Relaxed structures: R-3m KBiS2(10-14) on Amm2 BaTiO3(010)

2 cells of KBiS2(10-14) on 3 of BaTiO3(010), with [1-210] along [100]; the film is strained by −2.6% and −3.3% in the plane and +1.0% along its normal. The learned potential PET-MAD placed the film on the substrate, for up to three pairs of terminations. DFT then relaxed up to 6 Å on each side of the interface, with the rest of the substrate held and the rest of the film rigid, and the same atoms of each slab alone.

The interface (21 Ba, 14 Bi, 14 K, 63 O, 28 S and 21 Ti atoms), relaxed in r2SCAN+rVV10:
161
Lattice="3.9716 0 0 0 17.0498 0 0 0 53.76" pbc="T T F"
O 1.984 1.417 6.827
O 1.984 7.101 6.827
O 1.984 12.784 6.827
Ba 0.003 0.006 7.886
Ba 0.003 5.689 7.886
Ba 0.003 11.373 7.886
O 3.967 3.015 7.984
O 3.967 8.698 7.984
O 3.967 14.382 7.984
Ti 1.995 2.628 8.069
Ti 1.995 8.311 8.069
Ti 1.995 13.994 8.069
O 1.982 4.432 9.37
O 1.982 10.115 9.37
O 1.982 15.799 9.37
O 1.986 1.513 9.489
O 1.986 7.196 9.489
O 1.986 12.879 9.489
O 3.968 0.065 10.819
Ti 1.992 5.599 10.816
O 3.968 5.748 10.819
Ti 1.992 11.283 10.816
O 3.968 11.431 10.819
Ti 1.992 16.966 10.816
Ba 0.003 2.854 10.869
Ba 0.003 8.537 10.869
Ba 0.003 14.221 10.869
O 1.986 4.354 12.233
O 1.986 10.038 12.233
O 1.986 15.721 12.233
O 1.986 1.513 12.279
O 1.986 7.196 12.279
O 1.986 12.879 12.279
Ba 0 0.008 13.673
Ti 1.986 2.783 13.673
O 0 2.919 13.673
Ba 0 5.691 13.673
Ti 1.986 8.466 13.673
O 0 8.603 13.673
Ba 0 11.374 13.673
Ti 1.986 14.149 13.673
O 0 14.286 13.673
O 1.986 1.513 15.067
O 1.986 4.354 15.113
O 1.986 7.196 15.067
O 1.986 10.038 15.113
O 1.986 12.879 15.067
O 1.986 15.721 15.113
O 0 0.078 16.507
Ba 0 2.849 16.507
Ti 1.986 5.625 16.507
O 0 5.761 16.507
Ba 0 8.532 16.507
Ti 1.986 11.308 16.507
O 0 11.444 16.507
Ba 0 14.216 16.507
Ti 1.986 16.991 16.507
O 1.986 1.513 17.948
O 1.986 4.354 17.901
O 1.986 7.196 17.948
O 1.986 10.038 17.901
O 1.986 12.879 17.948
O 1.986 15.721 17.901
Ba 0 0.008 19.341
Ti 1.986 2.783 19.341
O 0 2.919 19.341
Ba 0 5.691 19.341
Ti 1.986 8.466 19.341
O 0 8.603 19.341
Ba 0 11.374 19.341
Ti 1.986 14.149 19.341
O 0 14.286 19.341
O 1.995 1.509 20.729
O 1.99 7.212 20.707
O 1.991 12.896 20.716
O 1.994 4.336 20.828
O 1.993 10.037 20.812
O 1.996 15.725 20.831
Ba 3.961 8.544 22.113
Ba 3.956 14.242 22.113
O 0.048 0.081 22.214
Ba 3.961 2.888 22.177
Ti 1.922 5.602 22.243
O 0.035 5.759 22.196
Ti 1.916 11.306 22.195
O 0.036 11.46 22.175
Ti 1.913 17.011 22.211
O 2.002 1.545 23.535
O 1.998 7.224 23.491
O 2 12.907 23.509
O 1.995 4.464 23.702
O 1.998 10.181 23.671
O 2.016 15.816 23.696
Ti 1.979 8.422 24.833
Ti 1.935 14.099 24.83
O 0.01 8.755 24.914
O 0.042 14.34 24.865
Ti 1.988 2.66 24.962
O 0.009 3.038 25.044
Ba 3.963 11.437 25.214
Ba 3.971 17.045 25.234
Ba 3.968 5.805 25.295
O 1.991 1.421 26.199
O 1.993 7.322 26.183
O 2.008 12.919 26.22
S 0.011 15.136 28.154
K 1.997 8.702 28.528
Bi 1.999 13.211 28.491
S 0.009 6.347 28.636
S 0.012 11.153 28.56
K 1.995 0.343 28.655
Bi 1.991 4.528 28.79
S 0.009 2.539 28.935
S 1.995 4.601 31.399
S 1.996 13.136 31.445
K 0.01 15.407 31.508
Bi 0.008 2.557 31.599
Bi 0.01 11.198 31.555
K 0.01 6.936 31.661
S 1.995 0.642 31.791
S 1.995 9.225 31.773
S 0.009 2.737 34.461
S 0.009 11.262 34.461
Bi 1.994 0.773 34.628
K 1.995 5.034 34.63
Bi 1.994 9.298 34.628
K 1.995 13.559 34.63
S 0.009 7.334 34.799
S 0.009 15.859 34.799
S 1.994 0.859 37.481
S 1.994 9.384 37.481
Bi 0.009 7.42 37.649
Bi 0.009 15.945 37.649
K 0.009 3.156 37.65
K 0.009 11.681 37.65
S 1.995 5.456 37.819
S 1.995 13.981 37.819
S 0.009 7.506 40.502
S 0.009 16.031 40.502
K 1.995 1.278 40.67
Bi 1.994 5.542 40.669
K 1.995 9.803 40.67
Bi 1.994 14.067 40.669
S 0.009 3.578 40.84
S 0.009 12.102 40.84
S 1.998 5.645 43.563
S 1.998 14.17 43.563
K 0.015 7.922 43.686
K 0.015 16.447 43.686
Bi 0.013 3.75 43.801
Bi 0.013 12.274 43.801
S 2 1.696 43.979
S 2 10.221 43.979
S 0.012 3.77 46.483
S 0.012 12.295 46.483
Bi 1.992 1.664 46.602
Bi 1.992 10.189 46.602
S 0.011 8.362 46.773
S 0.011 16.887 46.773
K 2.001 6.044 46.919
K 2.001 14.569 46.919

The strained slab of R-3m KBiS2(10-14) alone (14 Bi, 14 K and 28 S atoms), relaxed in r2SCAN+rVV10:
56
Lattice="3.9716 0 0 0 17.0498 0 0 0 32" pbc="T T F"
K 1.996 0.278 6.747
K 1.996 8.803 6.748
S 0.01 6.478 6.889
S 0.009 15.003 6.888
Bi 1.994 4.644 7.082
Bi 1.992 13.169 7.082
S 0.009 2.553 7.181
S 0.01 11.078 7.182
S 1.995 4.62 9.701
S 1.995 13.145 9.701
Bi 0.01 2.562 9.871
Bi 0.009 11.086 9.872
K 0.009 6.914 9.973
K 0.01 15.439 9.973
S 1.996 0.667 10.09
S 1.995 9.192 10.09
S 0.007 2.738 12.818
S 0.007 11.263 12.818
Bi 1.992 0.774 12.985
K 1.993 5.035 12.987
Bi 1.992 9.299 12.985
K 1.993 13.56 12.987
S 0.007 7.335 13.156
S 0.007 15.86 13.156
S 1.992 0.86 15.838
S 1.992 9.385 15.838
K 0.007 3.157 16.007
Bi 0.007 7.421 16.006
K 0.007 11.682 16.007
Bi 0.007 15.946 16.006
S 1.993 5.457 16.176
S 1.993 13.982 16.176
S 0.007 7.507 18.858
S 0.007 16.032 18.858
K 1.993 1.279 19.027
Bi 1.992 5.543 19.026
K 1.993 9.803 19.027
Bi 1.992 14.068 19.026
S 0.007 3.579 19.196
S 0.007 12.103 19.196
S 1.996 5.646 21.92
S 1.996 14.171 21.92
K 0.013 7.923 22.042
K 0.013 16.448 22.042
Bi 0.011 3.751 22.158
Bi 0.011 12.275 22.158
S 1.998 1.697 22.335
S 1.998 10.222 22.335
S 0.01 3.771 24.84
S 0.01 12.296 24.84
Bi 1.99 1.665 24.958
Bi 1.99 10.19 24.958
S 0.009 8.363 25.13
S 0.009 16.888 25.13
K 1.999 6.045 25.276
K 1.999 14.57 25.276
